Relaxed structures: Fm-3m Ir(111) on I41md NbAs(001)

9 cells of Ir(111) on 5 of NbAs(001), with [1-21] along [1-10]; the film is strained by +4.0% and +0.1% in the plane and −0.9% along its normal. The learned potential PET-MAD placed the film on the substrate, for up to three pairs of terminations. DFT then relaxed up to 6 Å on each side of the interface, with the rest of the substrate held and the rest of the film rigid, and the same atoms of each slab alone.

The interface (As20Ir54Nb20), relaxed in r2SCAN+rVV10:
94
Lattice="3.4535 3.4535 0 -10.3606 6.9071 0 0 0 35.84" pbc="T T F"
As -1.729 1.72 6.508
As -5.183 5.173 6.508
As -1.729 5.173 6.508
As -8.636 8.627 6.508
As -5.183 8.627 6.508
Nb -3.453 3.447 7.433
Nb 0 3.447 7.433
Nb -6.907 6.901 7.433
Nb -3.453 6.901 7.433
Nb -6.907 10.354 7.433
As 0.001 1.72 9.432
As -6.906 5.173 9.432
As -3.453 5.173 9.432
As 0.001 5.173 9.432
As -6.906 8.627 9.432
Nb -1.725 3.448 10.405
Nb 1.728 3.448 10.405
Nb -8.633 6.902 10.405
Nb -5.179 6.902 10.405
Nb -1.725 6.902 10.405
As -3.452 3.443 12.355
As -0.002 3.434 12.366
As -6.909 6.9 12.363
As -3.451 6.905 12.364
As -6.905 10.354 12.369
Nb -1.738 1.71 13.32
Nb -5.173 5.178 13.309
Nb -1.724 5.169 13.31
Nb -8.627 8.626 13.332
Nb -5.183 8.625 13.324
As -1.772 3.417 15.292
As -5.129 3.477 15.27
As 1.731 3.454 15.309
As -8.615 6.903 15.316
As -5.218 6.879 15.294
Nb 0 1.735 16.321
Nb -6.913 5.103 16.297
Nb -0.06 5.139 16.295
Nb -3.407 5.238 16.297
Nb -6.895 8.641 16.328
Ir -0.473 0.412 18.525
Ir -2.35 2.326 18.485
Ir 0.24 3.194 18.518
Ir -4.355 4.29 18.482
Ir -1.663 5.053 18.485
Ir -6.298 6.258 18.52
Ir -3.564 6.97 18.503
Ir -8.229 8.145 18.5
Ir -5.421 8.869 18.494
Ir 0.623 1.606 20.727
Ir -3.942 2.765 20.695
Ir -1.274 3.544 20.698
Ir 1.433 4.3 20.704
Ir -5.878 4.695 20.709
Ir -3.209 5.422 20.718
Ir -7.795 6.616 20.705
Ir -5.088 7.369 20.699
Ir -7.027 9.256 20.724
Ir -0.903 1.985 22.9
Ir 1.78 2.74 22.878
Ir -2.816 3.893 22.886
Ir -0.13 4.665 22.894
Ir -7.422 5.051 22.898
Ir -4.744 5.814 22.888
Ir -2.056 6.574 22.869
Ir -9.346 6.962 22.88
Ir -6.65 7.731 22.901
Ir -0.53 0.427 25.089
Ir -2.448 2.346 25.089
Ir 0.238 3.113 25.089
Ir -4.367 4.265 25.089
Ir -1.681 5.032 25.089
Ir -6.286 6.183 25.089
Ir -3.599 6.951 25.089
Ir -8.204 8.102 25.089
Ir -5.518 8.869 25.089
Ir 0.61 1.566 27.272
Ir -3.994 2.717 27.272
Ir -1.308 3.485 27.272
Ir 1.378 4.252 27.272
Ir -5.913 4.636 27.272
Ir -3.227 5.404 27.272
Ir -7.832 6.555 27.272
Ir -5.145 7.322 27.272
Ir -7.064 9.241 27.272
Ir -0.937 1.935 29.401
Ir 1.749 2.703 29.401
Ir -2.855 3.854 29.401
Ir -0.169 4.621 29.401
Ir -7.46 5.005 29.401
Ir -4.774 5.772 29.401
Ir -2.088 6.54 29.401
Ir -9.379 6.924 29.401
Ir -6.692 7.691 29.401

The strained slab of Fm-3m Ir(111) alone (Ir54), relaxed in r2SCAN+rVV10:
54
Lattice="3.4535 3.4535 0 -10.3606 6.9071 0 0 0 24" pbc="T T F"
Ir -0.498 0.455 6.587
Ir -2.416 2.374 6.587
Ir 0.27 3.141 6.587
Ir -4.335 4.293 6.587
Ir -1.649 5.06 6.587
Ir -6.253 6.211 6.587
Ir -3.567 6.979 6.587
Ir -8.172 8.13 6.587
Ir -5.486 8.897 6.587
Ir 0.631 1.591 8.725
Ir -3.974 2.742 8.725
Ir -1.288 3.51 8.725
Ir 1.398 4.277 8.725
Ir -5.892 4.661 8.725
Ir -3.206 5.428 8.725
Ir -7.811 6.579 8.725
Ir -5.125 7.347 8.725
Ir -7.043 9.265 8.725
Ir -0.917 1.971 10.903
Ir 1.769 2.738 10.903
Ir -2.835 3.889 10.903
Ir -0.149 4.657 10.903
Ir -7.44 5.04 10.903
Ir -4.754 5.808 10.903
Ir -2.068 6.575 10.903
Ir -9.359 6.959 10.903
Ir -6.673 7.727 10.903
Ir -0.533 0.422 13.11
Ir -2.451 2.341 13.11
Ir 0.235 3.108 13.11
Ir -4.37 4.259 13.11
Ir -1.684 5.027 13.11
Ir -6.289 6.178 13.11
Ir -3.603 6.945 13.11
Ir -8.207 8.097 13.11
Ir -5.521 8.864 13.11
Ir 0.607 1.561 15.292
Ir -3.997 2.712 15.292
Ir -1.311 3.479 15.292
Ir 1.375 4.247 15.292
Ir -5.916 4.631 15.292
Ir -3.23 5.398 15.292
Ir -7.834 6.549 15.292
Ir -5.148 7.317 15.292
Ir -7.067 9.235 15.292
Ir -0.94 1.93 17.421
Ir 1.746 2.697 17.421
Ir -2.858 3.848 17.421
Ir -0.172 4.616 17.421
Ir -7.463 5 17.421
Ir -4.777 5.767 17.421
Ir -2.091 6.535 17.421
Ir -9.382 6.918 17.421
Ir -6.695 7.686 17.421
